Relaxed point defects in ZrGeNi (F-43m)

Each is one defect in a periodic cell, named by the atoms that it adds and removes. Nearby atoms may have rearranged, and its site needn't be the most stable one. Unless it was free, the lattice is the bulk crystal's, which may come from another functional.

Ge in place of one Ni atom (Ge37Ni35Zr36, charge +3, atomic moments summing to 0.8 μB), loosely relaxed in r2SCAN+rVV10:
108
Lattice="0 -5.8401 11.6803 11.6803 0 5.8401 -5.8401 11.6803 0" pbc="T T T"
Ni -1.452 4.372 1.443
Ge 1.457 1.524 1.462
Zr -2.918 5.825 2.918
Ge -0.002 5.873 2.919
Ge -2.919 8.728 2.913
Zr 0.004 8.773 2.924
Ge -0.096 -0.097 3.012
Zr 2.99 -0.082 2.988
Zr -0.108 3.02 3.029
Ge 3.004 3.019 3.008
Ni 1.456 -1.457 4.365
Ni -1.461 1.438 4.378
Ni 4.359 1.472 4.362
Ni 1.474 4.376 4.373
Ni -1.457 7.301 4.37
Ni 4.383 7.306 4.382
Ni 1.462 10.231 4.38
Zr 5.828 -0.003 5.837
Ge 8.734 -0.004 5.836
Ge 5.82 2.918 5.836
Zr 8.722 2.909 5.846
Ge -2.917 5.831 5.818
Zr 0.002 5.843 5.839
Ge 2.923 5.839 5.84
Zr 5.84 5.83 5.84
Ge 5.836 8.727 5.834
Zr -2.915 8.754 5.826
Ge -0.004 8.761 5.833
Zr 2.915 8.757 5.841
Zr -0.001 -0.002 5.874
Ge 2.913 -0.005 5.861
Ge -0.006 2.918 5.871
Zr 2.91 2.917 5.88
Ni 4.371 -1.46 7.293
Ni 1.458 1.456 7.312
Ni 7.282 1.454 7.296
Ni -1.457 4.378 7.294
Ni 4.375 4.376 7.3
Ni -4.374 7.297 7.284
Ni 1.459 7.303 7.295
Ni 7.303 7.29 7.297
Ni 4.389 10.224 7.304
Zr 0.012 -2.928 8.72
Ge 2.923 -2.921 8.722
Zr -2.915 5.835 8.721
Ge -0.008 -0.002 8.773
Zr 2.919 -0.003 8.769
Ge 5.819 -0.009 8.761
Zr 8.721 -0.006 8.759
Ge -2.917 2.916 8.756
Zr 0.001 2.922 8.769
Ge 2.915 2.921 8.776
Zr 5.826 2.913 8.763
Ge 8.722 2.913 8.762
Ge 0.004 5.832 8.755
Zr 2.919 5.841 8.757
Ge 5.836 5.82 8.753
Zr 5.842 8.717 8.753
Zr 0.001 8.758 8.754
Ge 2.916 8.756 8.761
Ni 1.449 -1.467 10.229
Ni 7.296 -1.464 10.221
Ni -1.462 1.46 10.223
Ni 4.374 1.459 10.226
Ni -4.375 4.385 10.226
Ni 1.466 4.384 10.221
Ni 7.298 4.372 10.212
Ni -1.46 7.284 10.215
Ni 4.385 7.295 10.213
Ge -0.086 -2.824 11.589
Zr 3.03 -2.823 11.574
Ge -2.832 5.749 11.584
Ge 5.874 -2.92 11.675
Zr 8.773 -2.922 11.676
Zr 0.004 0.041 11.686
Ge 2.919 0.033 11.682
Zr 5.843 0.002 11.682
Ge 8.756 -0.012 11.681
Zr -2.92 2.883 11.679
Ge 0.001 2.937 11.678
Zr 2.929 2.936 11.683
Ge 5.837 2.918 11.676
Zr 8.758 2.916 11.679
Zr 0.039 5.843 11.677
Ge 2.938 5.841 11.675
Zr 5.846 5.831 11.667
Ge 5.84 8.755 11.663
Ni 7.315 -4.379 13.142
Ni 10.224 -1.463 13.141
Ni 1.461 1.48 13.144
Ni 7.299 1.46 13.138
Ni -1.469 4.39 13.132
Ni 4.389 4.387 13.143
Ni 4.373 -1.464 13.156
Zr 5.879 -2.923 14.593
Ge 8.776 -2.915 14.602
Zr 2.922 0.044 14.602
Ge 5.841 -0.002 14.605
Zr 8.758 0.002 14.595
Ge 2.924 2.941 14.604
Zr 5.846 2.915 14.594
Ge 0.022 5.842 14.597
Zr 2.934 5.845 14.601
Ge 5.843 5.836 14.573
Ni 10.241 -4.371 16.076
Ni 7.3 -1.465 16.06
Ge 8.757 -0.016 17.509
Zr 5.775 5.753 17.45

One Zr vacancy (Ge36Ni36Zr35, charge -4), relaxed in r2SCAN+rVV10:
107
Lattice="0 -5.8401 11.6803 11.6803 0 5.8401 -5.8401 11.6803 0" pbc="T T T"
Ni 1.49 1.489 1.486
Ni -1.464 4.39 1.465
Ge 0.002 -0.001 2.813
Zr 2.904 0 2.898
Zr 0.003 2.895 2.896
Ge 2.919 2.914 2.917
Zr -2.921 5.839 2.923
Ge -0.003 5.83 2.917
Zr 2.92 5.833 2.918
Ge -2.921 8.758 2.92
Zr 0.002 8.757 2.918
Ge -0.001 11.678 2.919
Ni 1.467 -1.461 4.391
Ni -1.462 1.467 4.392
Ni 4.389 1.463 4.385
Ni 1.461 4.382 4.385
Ni -1.456 7.297 4.385
Ni 4.374 7.29 4.376
Ni 1.452 10.216 4.375
Ge 0 -2.92 5.84
Zr 0.005 -0.002 5.819
Ge 2.93 0.001 5.83
Zr 5.87 0.003 5.838
Ge 8.869 0.001 5.84
Zr -2.921 2.922 5.847
Ge 0 2.917 5.833
Zr 2.925 2.919 5.836
Ge 5.847 2.929 5.841
Zr 8.785 2.899 5.839
Ge -2.924 5.841 5.848
Zr 0.003 5.839 5.842
Ge 2.921 5.847 5.841
Ge 8.757 5.839 5.841
Zr 5.841 5.862 5.843
Zr -2.916 8.762 5.841
Ge 0.007 8.762 5.838
Zr 2.945 8.784 5.842
Ge 5.839 8.862 5.842
Ni 4.39 -1.454 7.297
Ni 1.463 1.463 7.298
Ni 7.291 1.469 7.308
Ni -1.457 4.381 7.3
Ni 4.378 4.384 7.304
Ni -4.375 7.306 7.291
Ni 1.458 7.298 7.303
Ni 7.302 7.29 7.308
Ni 4.355 10.195 7.326
Ge 0 -0.009 8.75
Zr 8.789 0.002 8.739
Zr 5.84 8.784 8.742
Zr -0.001 -2.944 8.782
Ge 2.92 -2.92 8.757
Zr 5.847 -2.917 8.759
Zr 2.924 -0.002 8.757
Ge 5.847 0.003 8.758
Ge -2.927 2.921 8.765
Zr -0.005 2.917 8.761
Ge 2.917 2.921 8.759
Zr 5.843 2.925 8.764
Ge 8.758 2.922 8.762
Zr -2.943 5.841 8.787
Ge -0.009 5.838 8.762
Zr 2.921 5.846 8.765
Ge 5.837 5.849 8.77
Ge 2.923 8.764 8.758
Ni 7.299 -1.457 10.223
Ni 1.465 -1.448 10.212
Ni -1.458 1.455 10.217
Ni 4.379 1.462 10.22
Ni -4.356 4.355 10.198
Ni 1.456 4.379 10.219
Ni 7.295 4.385 10.23
Ni -1.448 7.307 10.215
Ni 4.376 7.3 10.228
Ge 0 -3.028 11.679
Zr 2.899 -2.945 11.68
Ge 5.833 -2.922 11.679
Zr 8.763 -2.92 11.683
Zr -0.003 -0.028 11.676
Ge 2.915 -0.009 11.676
Zr 5.842 -0.001 11.682
Ge 8.761 -0.001 11.674
Zr -2.943 2.938 11.681
Ge -0.012 2.909 11.678
Zr 2.916 2.918 11.682
Ge 5.835 2.922 11.688
Ge -3.031 5.838 11.681
Zr -0.023 5.838 11.683
Ge 2.907 5.838 11.689
Zr 5.836 5.844 11.707
Ni 7.294 -4.377 13.137
Ni 4.384 -1.457 13.139
Ni 10.22 -1.455 13.135
Ni 1.456 1.452 13.136
Ni 7.3 1.458 13.139
Ni -1.45 4.374 13.144
Ni 4.372 4.375 13.132
Zr 5.843 -2.923 14.602
Ge 8.76 -2.922 14.602
Ge 5.838 0.006 14.602
Zr 8.762 -0.002 14.603
Ge 2.916 2.917 14.599
Zr 5.841 2.943 14.626
Zr 2.941 5.842 14.623
Ge 5.837 5.839 14.707
Ni 10.193 -4.351 16.034
Ni 7.296 -1.453 16.06

Ni in place of one Ge atom (Ge35Ni37Zr36, charge -4), relaxed in r2SCAN+rVV10:
108
Lattice="0 -5.8401 11.6803 11.6803 0 5.8401 -5.8401 11.6803 0" pbc="T T T"
Ni 1.372 1.377 1.375
Ni -1.45 4.386 1.459
Ge 0.005 -0.001 2.901
Ge 5.835 -0.007 2.939
Zr 2.921 0.149 2.92
Zr 0.145 2.924 2.918
Ni 2.921 2.921 2.921
Zr 2.92 5.688 2.916
Zr -2.91 5.85 2.916
Ge -0.004 5.846 2.938
Ge -2.924 8.807 2.923
Zr -0.002 8.756 2.917
Ni 1.461 -1.446 4.379
Ni -1.437 1.466 4.38
Ni -1.484 7.324 4.388
Ni 4.379 7.28 4.372
Ni 1.473 10.195 4.38
Ni 4.466 1.376 4.464
Ni 1.376 4.463 4.463
Zr 2.925 2.919 5.696
Ge -0.004 -2.912 5.841
Zr 0.024 0.018 5.829
Ge 2.939 0.001 5.844
Ge 8.759 -0.012 5.835
Zr -2.899 2.929 5.832
Ge 0.003 2.939 5.845
Ge 5.846 2.898 5.838
Zr 8.766 2.922 5.838
Ge 2.901 5.833 5.843
Zr 5.826 5.815 5.82
Ge 8.76 5.836 5.838
Ge -2.935 5.851 5.846
Zr 2.923 8.734 5.835
Ge 5.836 8.734 5.831
Ge -0.006 8.758 5.85
Zr 5.876 -0.037 5.875
Zr -0.034 5.873 5.877
Zr -2.929 8.776 5.856
Ni 4.38 -1.473 7.326
Ni 1.465 1.464 7.293
Ni 7.328 1.46 7.314
Ni -1.476 4.389 7.324
Ni 4.382 4.379 7.29
Ni -4.393 7.303 7.305
Ni 1.455 7.311 7.326
Ni 7.295 7.295 7.293
Ni 4.372 10.194 7.296
Ge 2.922 2.92 8.712
Zr 5.859 2.928 8.745
Ge 5.84 5.841 8.75
Zr -0.009 -2.916 8.77
Ge 2.909 -2.923 8.813
Zr 5.837 -2.921 8.787
Ge 0.001 0 8.761
Zr 2.918 0.002 8.763
Ge 5.85 0.003 8.759
Zr 8.788 0.004 8.761
Ge -2.918 2.916 8.761
Zr 0.007 2.918 8.759
Ge 8.812 2.926 8.759
Zr -2.928 5.848 8.779
Ge -0.008 5.842 8.783
Zr 2.921 5.832 8.758
Ge 2.921 8.754 8.762
Zr 5.847 8.762 8.761
Ni 1.458 -1.46 10.232
Ni 7.326 -1.454 10.211
Ni -1.453 1.455 10.226
Ni 4.388 1.482 10.197
Ni -4.386 4.356 10.204
Ni 1.454 4.384 10.226
Ni 7.305 4.394 10.218
Ni -1.467 7.3 10.244
Ni 4.382 7.298 10.222
Zr 5.879 0.035 11.646
Ge -0.007 -2.939 11.678
Ge 5.842 -2.905 11.684
Zr 8.758 -2.921 11.688
Zr 0.018 -0.016 11.697
Ge 2.938 0.002 11.672
Ge 8.783 0.007 11.678
Zr -2.917 2.919 11.685
Ge -0.003 2.917 11.683
Zr 2.917 2.909 11.671
Ge 5.845 2.931 11.667
Ge -2.942 5.835 11.684
Ge 2.909 5.837 11.677
Zr 5.837 5.843 11.677
Zr -0.015 5.853 11.703
Zr 2.917 -2.919 11.83
Ni 7.29 -4.381 13.142
Ni 10.226 -1.453 13.137
Ni 4.466 -1.377 13.055
Ni 1.462 1.449 13.137
Ni 7.325 1.479 13.133
Ni -1.465 4.39 13.143
Ni 4.378 4.376 13.128
Zr 5.7 -2.922 14.602
Ge 8.713 -2.926 14.596
Ge 5.844 -0.005 14.578
Zr 8.761 -0.005 14.602
Ge 2.918 2.864 14.59
Zr 5.832 2.902 14.592
Zr 2.906 5.824 14.592
Ge 5.827 5.832 14.586
Ni 10.2 -4.387 16.039
Ni 7.295 -1.461 16.057
Zr 5.807 5.8 17.483

Ge in place of one Zr atom (Ge37Ni36Zr35, charge -2), relaxed in r2SCAN+rVV10:
108
Lattice="0 -5.8401 11.6803 11.6803 0 5.8401 -5.8401 11.6803 0" pbc="T T T"
Ge 0.002 0.006 0.002
Ni 1.449 1.455 1.446
Ni -1.461 4.389 1.463
Ge 0.004 -0.004 2.91
Zr 2.914 -0.002 2.909
Zr 0 2.907 2.91
Ge 2.911 2.906 2.907
Zr -2.918 5.837 2.922
Ge -0.002 5.835 2.918
Zr 2.92 5.833 2.917
Ge -2.92 8.758 2.92
Zr 0.002 8.756 2.919
Ni 1.466 -1.463 4.393
Ni -1.463 1.467 4.396
Ni 4.378 1.461 4.378
Ni 1.456 4.378 4.378
Ni -1.457 7.298 4.382
Ni 4.373 7.287 4.372
Ni 1.447 10.216 4.374
Ge 0.001 -2.921 5.84
Zr 0.001 -0.001 5.85
Ge 2.918 0 5.837
Zr 5.835 0.001 5.838
Ge 8.768 -0.001 5.836
Zr -2.923 2.924 5.849
Ge -0.003 2.918 5.837
Zr 2.92 2.918 5.836
Ge 5.84 2.915 5.839
Zr 8.77 2.91 5.841
Ge -2.924 5.841 5.842
Zr 0.003 5.839 5.842
Ge 2.922 5.839 5.835
Zr 5.841 5.829 5.839
Ge 8.756 5.837 5.842
Zr -2.917 8.76 5.84
Ge 0.002 8.763 5.836
Zr 2.934 8.77 5.838
Ge 5.838 8.764 5.841
Ni 4.382 -1.457 7.301
Ni 1.461 1.468 7.302
Ni 7.291 1.466 7.306
Ni -1.463 4.382 7.304
Ni 4.378 4.377 7.3
Ni -4.374 7.306 7.289
Ni 1.463 7.305 7.298
Ni 7.305 7.286 7.306
Ni 4.391 10.237 7.286
Ge 2.935 8.771 8.748
Zr 0.001 -2.931 8.768
Ge 2.921 -2.919 8.757
Zr 5.851 -2.915 8.757
Ge -0.003 -0.001 8.759
Zr 2.922 0.002 8.76
Ge 5.841 0.002 8.758
Zr 8.773 0.002 8.752
Ge -2.936 2.933 8.774
Zr -0.003 2.923 8.762
Ge 2.919 2.921 8.758
Zr 5.84 2.921 8.762
Ge 8.758 2.92 8.762
Zr -2.929 5.845 8.773
Ge -0.003 5.842 8.761
Zr 2.924 5.845 8.757
Ge 5.84 5.842 8.755
Zr 5.844 8.771 8.75
Ni 7.306 -1.458 10.219
Ni 1.464 -1.447 10.214
Ni -1.466 1.466 10.218
Ni 4.381 1.459 10.22
Ni -4.394 4.396 10.235
Ni 1.462 4.381 10.215
Ni 7.3 4.38 10.222
Ni -1.441 7.309 10.215
Ni 4.379 7.305 10.215
Ge 0 -2.929 11.675
Zr 2.913 -2.931 11.676
Ge 5.84 -2.922 11.679
Zr 8.767 -2.919 11.682
Zr -0.002 0.006 11.678
Ge 2.919 -0.004 11.677
Zr 5.844 -0.001 11.682
Ge 8.761 0.001 11.68
Zr -2.932 2.928 11.684
Ge -0.005 2.921 11.679
Zr 2.919 2.917 11.677
Ge 5.834 2.922 11.682
Ge -2.929 5.839 11.682
Zr 0.011 5.842 11.682
Ge 2.92 5.839 11.68
Zr 5.839 5.843 11.672
Ni 7.305 -4.375 13.142
Ni 4.382 -1.462 13.136
Ni 10.218 -1.458 13.145
Ni 1.461 1.459 13.139
Ni 7.298 1.465 13.147
Ni -1.446 4.375 13.144
Ni 4.374 4.376 13.124
Zr 5.842 -2.925 14.599
Ge 8.771 -2.931 14.61
Ge 5.835 -0.003 14.602
Zr 8.759 0 14.606
Ge 2.917 2.918 14.596
Zr 5.838 2.931 14.612
Ge -0.001 5.837 14.598
Zr 2.931 5.839 14.61
Ge 5.835 5.843 14.606
Ni 10.229 -4.389 16.074
Ni 7.302 -1.465 16.06

Ni in place of one Zr atom (Ge36Ni37Zr35, charge -4), relaxed in r2SCAN+rVV10:
108
Lattice="0 -5.8401 11.6803 11.6803 0 5.8401 -5.8401 11.6803 0" pbc="T T T"
Ni 1.47 1.474 1.472
Ni -1.475 4.384 1.46
Ge -0.008 -0.005 2.819
Zr 2.895 -0.008 2.892
Zr -0.009 2.888 2.893
Ge 2.908 2.903 2.908
Zr -2.931 5.834 2.919
Ge -0.015 5.821 2.91
Zr 2.904 5.817 2.906
Zr -0.016 8.745 2.906
Ge -2.931 8.753 2.917
Ge -0.012 11.669 2.91
Ni 1.457 -1.467 4.388
Ni -1.474 1.461 4.391
Ni 4.375 1.457 4.377
Ni 1.447 4.37 4.376
Ni -1.468 7.287 4.379
Ni 4.354 7.252 4.36
Ni 1.412 10.2 4.36
Zr -0.006 -0.008 5.817
Ge 2.918 -0.005 5.824
Zr 5.856 -0.003 5.83
Ge 8.782 -0.005 5.837
Ge -0.011 2.91 5.827
Zr 2.913 2.913 5.829
Ge 5.834 2.922 5.836
Zr 8.766 2.907 5.834
Ge -2.932 5.834 5.842
Zr -0.004 5.833 5.835
Ge 2.909 5.84 5.832
Ge 8.749 5.833 5.835
Zr 5.829 5.853 5.836
Zr -2.923 8.756 5.838
Ge -0.003 8.754 5.829
Zr 2.946 8.787 5.812
Ge 5.833 8.784 5.837
Ni 4.38 -1.459 7.292
Ni 1.453 1.456 7.291
Ni 7.283 1.469 7.31
Ni -1.466 4.373 7.294
Ni 4.367 4.375 7.298
Ni -4.377 7.308 7.289
Ni 1.455 7.297 7.29
Ni 7.299 7.287 7.308
Ni 4.35 10.192 7.347
Ge -0.012 -0.013 8.745
Zr 2.914 -0.008 8.749
Ge 2.907 2.913 8.749
Ge 2.916 8.759 8.741
Zr -0.011 -2.936 8.769
Ge 2.916 -2.923 8.753
Ge 5.836 -0.005 8.755
Zr 8.769 -0.004 8.751
Ge -2.95 2.916 8.76
Zr -0.017 2.911 8.752
Zr 5.834 2.918 8.759
Ge 8.749 2.918 8.761
Zr -2.935 5.836 8.774
Ge -0.012 5.833 8.753
Zr 2.913 5.84 8.756
Ge 5.828 5.84 8.765
Zr 0.001 8.757 8.752
Zr 5.831 8.77 8.751
Ni 1.456 -1.455 10.206
Ni 7.291 -1.467 10.221
Ni -1.469 1.449 10.206
Ni 4.369 1.451 10.21
Ni -4.341 4.352 10.194
Ni 1.444 4.372 10.205
Ni 7.286 4.379 10.224
Ni -1.452 7.3 10.209
Ni 4.365 7.295 10.22
Ge -0.009 -3.025 11.674
Zr 2.892 -2.953 11.673
Ge 5.827 -2.932 11.675
Zr 8.754 -2.93 11.679
Zr -0.015 -0.034 11.668
Ge 2.905 -0.019 11.667
Zr 5.831 -0.007 11.679
Ge 8.749 -0.007 11.675
Zr -2.938 2.924 11.674
Ge -0.019 2.903 11.668
Zr 2.901 2.905 11.667
Ge 5.822 2.912 11.681
Zr 8.746 2.916 11.683
Ge -3.028 5.834 11.674
Zr -0.026 5.83 11.677
Ge 2.897 5.828 11.68
Zr 5.825 5.837 11.7
Ge 5.831 8.756 11.678
Ni 7.29 -4.39 13.137
Ni 4.373 -1.471 13.13
Ni 10.206 -1.461 13.133
Ni 1.441 1.44 13.123
Ni 7.283 1.457 13.138
Ni -1.462 4.369 13.132
Ni 4.353 4.358 13.095
Zr 5.836 -2.932 14.596
Ge 8.753 -2.941 14.599
Ge 5.825 -0.002 14.594
Zr 8.748 -0.008 14.598
Ge 2.893 2.897 14.579
Zr 5.807 2.946 14.63
Zr 2.941 5.811 14.627
Ge 5.831 5.834 14.63
Ni 10.187 -4.335 16.031
Ni 7.288 -1.461 16.053
Ni 5.06 5.07 16.754

Ni in place of one Ge atom (Ge35Ni37Zr36, charge -3, atomic moments summing to 0.9 μB), relaxed in r2SCAN+rVV10:
108
Lattice="0 -5.8401 11.6803 11.6803 0 5.8401 -5.8401 11.6803 0" pbc="T T T"
Ni 1.385 1.417 1.393
Ni -1.458 4.389 1.459
Ge 0.004 0.003 2.907
Ge 5.84 -0.005 2.935
Zr 2.928 0.138 2.914
Zr 0.078 2.92 2.922
Ni 2.903 2.922 2.915
Zr 2.932 5.703 2.929
Ge -0.004 5.843 2.933
Zr -2.913 5.851 2.919
Ge -2.922 8.806 2.922
Zr 0 8.756 2.917
Ni 1.466 -1.44 4.375
Ni -1.45 1.461 4.384
Ni 1.389 4.425 4.445
Ni -1.476 7.319 4.386
Ni 4.378 7.28 4.373
Ni 1.469 10.201 4.38
Ni 4.452 1.409 4.451
Zr 2.931 2.926 5.744
Ge -0.002 -2.912 5.84
Zr 0.018 0.015 5.833
Ge 2.933 0.004 5.843
Ge 8.759 -0.009 5.836
Zr -2.906 2.927 5.838
Ge -0.001 2.931 5.848
Ge 5.849 2.906 5.842
Zr 8.765 2.923 5.839
Ge -2.932 5.849 5.845
Ge 2.904 5.833 5.844
Zr 5.831 5.822 5.827
Ge 8.759 5.84 5.839
Zr 2.923 8.74 5.835
Ge 5.837 8.743 5.835
Zr -2.927 8.774 5.849
Ge -0.004 8.758 5.846
Zr 5.868 -0.024 5.866
Zr -0.026 5.861 5.867
Ni 4.381 -1.469 7.318
Ni 1.466 1.463 7.297
Ni 7.322 1.461 7.313
Ni -1.474 4.387 7.321
Ni 4.384 4.384 7.297
Ni -4.39 7.305 7.302
Ni 1.457 7.307 7.319
Ni 7.296 7.3 7.295
Ni 4.375 10.202 7.296
Ge 2.922 2.921 8.728
Zr -0.007 -2.916 8.768
Ge 2.912 -2.921 8.794
Zr 5.84 -2.922 8.777
Ge 0.002 0 8.761
Zr 2.921 0.001 8.763
Ge 5.848 0.002 8.76
Zr 8.782 0.002 8.76
Ge -2.92 2.918 8.762
Zr 0.005 2.918 8.76
Zr 5.854 2.927 8.752
Ge 8.793 2.926 8.759
Zr -2.928 5.846 8.774
Ge -0.006 5.84 8.777
Zr 2.921 5.835 8.76
Ge 5.841 5.844 8.753
Ge 2.923 8.756 8.761
Zr 5.848 8.765 8.762
Ni 1.459 -1.458 10.227
Ni 7.321 -1.457 10.211
Ni -1.454 1.458 10.226
Ni 4.386 1.476 10.206
Ni -4.386 4.363 10.209
Ni 1.456 4.382 10.227
Ni 7.304 4.392 10.221
Ni -1.462 7.297 10.232
Ni 4.383 7.3 10.223
Ge -0.007 -2.93 11.676
Ge 5.847 -2.912 11.68
Zr 8.76 -2.922 11.686
Zr 0.013 -0.012 11.693
Ge 2.932 -0.002 11.675
Zr 5.87 0.022 11.655
Ge 8.776 0.003 11.679
Zr -2.917 2.922 11.685
Ge -0.002 2.917 11.684
Zr 2.918 2.91 11.677
Ge 5.843 2.928 11.672
Ge -2.939 5.839 11.682
Zr -0.01 5.85 11.697
Ge 2.911 5.837 11.678
Zr 5.838 5.842 11.679
Zr 2.927 -2.928 11.772
Ni 7.294 -4.382 13.142
Ni 10.225 -1.454 13.138
Ni 4.45 -1.411 13.068
Ni 1.466 1.444 13.144
Ni 7.317 1.473 13.137
Ni -1.465 4.394 13.145
Ni 4.379 4.376 13.132
Zr 5.738 -2.92 14.604
Ge 8.724 -2.925 14.596
Ge 5.846 -0.007 14.584
Zr 8.763 -0.003 14.602
Ge 2.918 2.868 14.593
Zr 5.834 2.905 14.597
Zr 2.91 5.825 14.594
Ge 5.829 5.834 14.589
Ni 10.203 -4.384 16.042
Ni 7.297 -1.458 16.058
Zr 5.814 5.815 17.492
